Relaxed point defects in Mn3Co8Si5 (Pm-3m)

Each is one defect in a periodic cell, named by the atoms that it adds and removes. Nearby atoms may have rearranged, and its site needn't be the most stable one. Unless it was free, the lattice is the bulk crystal's, which may come from another functional.

Pt in place of one Mn atom (Co32Mn11PtSi20, net moment 67 μB), relaxed in r2SCAN:
64
Lattice="5.5709 -5.5709 -5.5709 5.5709 5.5709 -5.5709 5.5709 5.5709 5.5709" pbc="T T T"
Mn 8.358 -0.003 -8.356
Co 9.775 1.339 -6.909
Mn 8.354 -2.785 -5.573
Si 8.356 0 -5.571
Mn 8.358 2.785 -5.568
Mn 13.925 2.785 -5.568
Si 11.142 2.785 -5.52
Co 6.937 -1.339 -4.232
Co 6.935 1.369 -4.213
Co 9.778 1.358 -4.202
Co 6.935 4.202 -4.213
Co 9.778 4.213 -4.202
Co 12.506 4.213 -4.202
Pt 5.571 -2.785 -2.785
Mn 2.787 0.003 -2.785
Mn 8.354 0.003 -2.785
Si 5.571 0.051 -2.785
Si 2.785 2.785 -2.785
Mn 5.571 2.785 -2.785
Si 8.356 2.785 -2.785
Mn 11.142 2.785 -2.785
Si 5.571 5.52 -2.785
Mn 8.354 5.568 -2.785
Si 11.142 5.574 -2.785
Co 4.207 1.369 -1.358
Co 6.935 1.369 -1.358
Co 9.778 1.358 -1.369
Co 4.207 4.202 -1.358
Co 6.935 4.202 -1.358
Co 9.778 4.213 -1.369
Co 12.506 4.213 -1.369
Co 9.778 6.937 -1.366
Co 12.505 6.937 -1.366
Co 4.204 -1.339 -1.339
Co 6.937 -1.339 -1.339
Co 6.937 6.909 -1.339
Si 11.142 2.785 -0.051
Si 2.785 0 0
Si 5.571 0.017 0.017
Si 8.356 0 0
Si 5.571 2.785 0.003
Mn 8.358 2.785 -0.003
Si 5.571 5.554 0.017
Si 8.356 5.571 0
Si 11.142 5.588 -0.017
Si 11.142 8.356 -0.003
Co 1.367 1.339 1.339
Co 9.775 1.339 1.339
Co 9.775 4.232 1.339
Co 4.207 1.366 1.366
Co 6.934 1.366 1.366
Co 4.207 4.205 1.366
Co 6.934 4.205 1.366
Co 6.935 6.929 1.369
Co 9.778 6.94 1.358
Co 9.778 9.773 1.358
Si 2.814 2.785 2.785
Mn 5.571 2.785 2.785
Si 8.327 2.785 2.785
Si 5.571 5.568 2.785
Co 4.207 4.205 4.205
Co 6.934 4.205 4.205
Co 6.935 6.929 4.202
Si 5.571 5.554 5.554

Pt in place of one Co atom (Co31Mn12PtSi20, net moment 69 μB), relaxed in r2SCAN:
64
Lattice="5.5709 -5.5709 -5.5709 5.5709 5.5709 -5.5709 5.5709 5.5709 5.5709" pbc="T T T"
Mn 8.358 0.006 -8.357
Co 6.936 1.366 -6.931
Co 9.777 1.361 -6.924
Si 5.579 0.007 -5.565
Si 8.357 0.008 -5.566
Si 5.577 2.782 -5.567
Mn 8.357 2.785 -5.566
Si 11.149 2.784 -5.564
Co 4.214 -4.207 -4.208
Co 6.935 -1.365 -4.21
Co 4.214 1.366 -4.208
Co 6.938 1.365 -4.206
Co 9.784 1.364 -4.206
Co 6.937 4.212 -4.208
Co 9.79 4.205 -4.211
Co 12.509 4.212 -4.208
Mn 2.787 0.005 -2.786
Si 5.578 0.008 -2.788
Mn 8.355 0.005 -2.789
Mn 5.578 2.785 -2.787
Si 8.357 2.78 -2.787
Mn 11.149 2.785 -2.786
Si 11.151 5.576 -2.788
Mn 5.521 -2.731 -2.732
Si 5.523 5.521 -2.729
Mn 8.412 5.519 -2.732
Co 4.211 -1.358 -1.359
Co 6.941 -1.355 -1.356
Co 1.366 1.364 -1.36
Co 4.22 1.361 -1.367
Co 6.938 1.364 -1.36
Co 9.779 1.362 -1.365
Co 4.214 4.213 -1.362
Co 6.933 4.205 -1.354
Co 9.785 4.209 -1.359
Co 12.504 4.218 -1.367
Co 6.935 6.933 -1.365
Co 9.788 6.939 -1.356
Si 2.844 -0.05 -0.051
Mn 2.842 2.84 -0.053
Si 11.093 2.842 -0.051
Si 5.579 0.006 0.006
Si 8.355 0.005 0.004
Si 5.58 2.784 0.005
Mn 8.358 2.785 0.005
Si 5.579 5.577 0.006
Si 8.357 5.576 0.007
Mn 8.355 8.354 0.004
Pt 1.379 1.377 1.376
Co 4.208 1.362 1.361
Co 6.938 1.365 1.365
Co 4.217 4.215 1.367
Co 6.936 4.212 1.365
Co 9.777 4.218 1.36
Co 6.938 6.936 1.365
Co 9.779 9.778 1.361
Si 2.843 2.841 2.84
Mn 5.578 2.783 2.782
Si 8.353 2.784 2.784
Si 5.577 5.575 2.782
Si 8.357 8.355 2.78
Co 4.205 4.204 4.203
Co 6.934 4.207 4.206
Si 5.52 5.518 5.518

Pt in place of one Si atom (Co32Mn12PtSi19, net moment 70 μB), relaxed in r2SCAN:
64
Lattice="5.5709 -5.5709 -5.5709 5.5709 5.5709 -5.5709 5.5709 5.5709 5.5709" pbc="T T T"
Mn 8.349 0.002 -8.343
Co 6.935 -1.356 -6.93
Co 6.935 1.36 -6.93
Co 9.785 1.362 -6.928
Si 5.575 -2.768 -5.569
Si 5.575 0.002 -5.569
Si 8.36 0.002 -5.569
Si 5.575 2.772 -5.569
Mn 8.372 2.776 -5.569
Si 11.146 2.788 -5.57
Co 4.158 -4.152 -4.152
Co 4.214 -1.356 -4.209
Co 6.935 -1.356 -4.209
Co 4.214 1.36 -4.209
Co 6.935 1.36 -4.209
Co 9.785 1.362 -4.211
Co 4.158 4.156 -4.153
Co 6.992 4.156 -4.152
Co 9.787 4.213 -4.209
Co 12.504 4.213 -4.209
Si 2.789 -2.783 -2.784
Mn 5.575 -2.772 -2.772
Mn 2.801 0.002 -2.796
Si 5.575 0.002 -2.784
Mn 8.349 0.002 -2.795
Si 2.789 2.788 -2.784
Mn 5.575 2.776 -2.773
Si 8.36 2.788 -2.784
Mn 11.146 2.799 -2.796
Si 5.575 5.573 -2.769
Mn 8.372 5.573 -2.772
Si 11.146 5.573 -2.784
Co 1.421 -1.415 -1.416
Co 4.216 -1.358 -1.359
Co 6.933 -1.358 -1.359
Co 1.421 1.419 -1.416
Co 4.217 1.362 -1.359
Co 6.933 1.362 -1.359
Co 9.729 1.419 -1.416
Co 4.214 4.213 -1.357
Co 6.935 4.213 -1.357
Co 9.785 4.215 -1.359
Co 6.935 6.933 -1.357
Co 9.785 6.931 -1.359
Pt 0.004 0.002 0.002
Si 2.805 0.002 0.001
Si 5.575 0.002 0.001
Si 8.345 0.002 0.001
Mn 2.801 2.799 0.001
Si 5.575 2.788 0.001
Mn 8.349 2.799 0.001
Si 5.575 5.573 0.001
Si 8.36 5.573 0.001
Mn 8.349 8.347 0.001
Co 1.421 1.419 1.419
Co 4.217 1.362 1.362
Co 6.933 1.362 1.362
Co 4.214 4.213 1.36
Co 6.935 4.213 1.36
Co 6.935 6.933 1.36
Si 2.789 2.788 2.787
Mn 5.575 2.776 2.775
Si 5.575 5.573 2.771
Co 4.158 4.156 4.155
